Relaxed crystal structures

TlF (P4/nmm), relaxed in vdW-DF-cx:
{"group": "P4/nmm", "origin": 2, "cell": {"a": 3.709, "c": 6.087}, "sites": [["Tl", "2c", 0.25, 0.25, 0.2401], ["F", "2c", 0.25, 0.25, 0.6432]]}

Tl2SbF5 (P4mm), relaxed in vdW-DF-cx:
{"group": "P4mm", "cell": {"a": 6.222, "c": 5.02}, "sites": [["Sb", "1a", 0, 0, 0.6], ["F", "1a", 0, 0, 0.1994], ["F", "4d", 0.2351, 0.2351, 0.5102], ["Tl", "2c", 0.5, 0, 0.1963]]}

Tl2SnF4 (Fmm2), relaxed in vdW-DF-cx:
{"group": "Fmm2", "cell": {"a": 6.422, "b": 13.949, "c": 6.343}, "sites": [["Tl", "8c", 0, 0.1873, 0], ["Sn", "4a", 0, 0, 0.4669], ["F", "16e", 0.2111, 0.0996, 0.2907]]}

Tl2SbF5 (I4mm), relaxed in vdW-DF-cx:
{"group": "I4mm", "cell": {"a": 6.348, "c": 7.96}, "sites": [["Sb", "2a", 0, 0, 0.5], ["F", "2a", 0, 0, 0.2531], ["F", "8c", 0.2306, 0.2306, 0.4528], ["Tl", "4b", 0, 0.5, 0.2373]]}

NaTl2F3 (R3m), relaxed in r2SCAN+rVV10:
{"group": "R3m", "cell": {"a": 4.228, "c": 24.766}, "sites": [["Na", "3a", 0, 0, 0], ["F", "3a", 0, 0, 0.0861], ["F", "3a", 0, 0, 0.9142], ["F", "3a", 0, 0, 0.6629], ["Tl", "3a", 0, 0, 0.7764], ["Tl", "3a", 0, 0, 0.5585]]}

KTl3F4 (P4mm), relaxed in vdW-DF-cx:
{"group": "P4mm", "cell": {"a": 5.369, "c": 5.783}, "sites": [["K", "1a", 0, 0, 0.755], ["Tl", "1b", 0.5, 0.5, 0.7938], ["Tl", "2c", 0.5, 0, 0.2621], ["F", "1a", 0, 0, 0.2939], ["F", "1b", 0.5, 0.5, 0.3727], ["F", "2c", 0.5, 0, 0.6932]]}

Tl2SbF5 (Fmm2), relaxed in vdW-DF-cx:
{"group": "Fmm2", "cell": {"a": 6.71, "b": 13.355, "c": 7.191}, "sites": [["Sb", "4a", 0, 0, 0.5], ["F", "4a", 0, 0, 0.2202], ["F", "16e", 0.211, 0.1137, 0.4353], ["Tl", "8c", 0, 0.1924, 0.1302]]}

Tl2AsF5 (Fmm2), relaxed in vdW-DF-cx:
{"group": "Fmm2", "cell": {"a": 6.597, "b": 12.94, "c": 7.309}, "sites": [["As", "4a", 0, 0, 0.5], ["F", "4a", 0, 0, 0.2513], ["F", "16e", 0.2062, 0.1111, 0.4602], ["Tl", "8c", 0, 0.1963, 0.1498]]}

Tl2PbF4 (I4/mmm), relaxed in r2SCAN+rVV10:
{"group": "I4/mmm", "cell": {"a": 4.188, "c": 15.721}, "sites": [["Tl", "4e", 0, 0, 0.3181], ["Pb", "2a", 0, 0, 0], ["F", "8g", 0, 0.5, 0.0931]]}

Tl2BiF5 (Fmm2), relaxed in vdW-DF-cx:
{"group": "Fmm2", "cell": {"a": 6.571, "b": 13.976, "c": 6.935}, "sites": [["Tl", "8c", 0, 0.1919, 0], ["Bi", "4a", 0, 0, 0.372], ["F", "4a", 0, 0, 0.0671], ["F", "16e", 0.2232, 0.1134, 0.2929]]}

Tl2AsF5 (Fmm2), relaxed in r2SCAN+rVV10:
{"group": "Fmm2", "cell": {"a": 6.457, "b": 13.037, "c": 7.001}, "sites": [["As", "4a", 0, 0, 0.5], ["F", "4a", 0, 0, 0.2417], ["F", "16e", 0.2087, 0.1085, 0.4539], ["Tl", "8c", 0, 0.1955, 0.1464]]}

LiTl3F4 (Cmm2), relaxed in r2SCAN+rVV10:
{"group": "Cmm2", "cell": {"a": 8.3, "b": 8.181, "c": 4.647}, "sites": [["Li", "2a", 0, 0, 0.52], ["F", "4d", 0.2328, 0, 0.4709], ["F", "4e", 0, 0.2346, 0.4621], ["Tl", "2b", 0, 0.5, 0.7452], ["Tl", "4c", 0.25, 0.25, 0.1587]]}

Tl2BeF4 (P3), relaxed in vdW-DF-cx:
{"group": "P3", "cell": {"a": 5.271, "c": 5.193}, "sites": [["Be", "1a", 0, 0, 0.4], ["F", "1a", 0, 0, 0.6998], ["F", "3d", 0.2927, 0.2717, 0.3015], ["Tl", "1c", "2/3", "1/3", 0.6496], ["Tl", "1b", "1/3", "2/3", -0.0031]]}
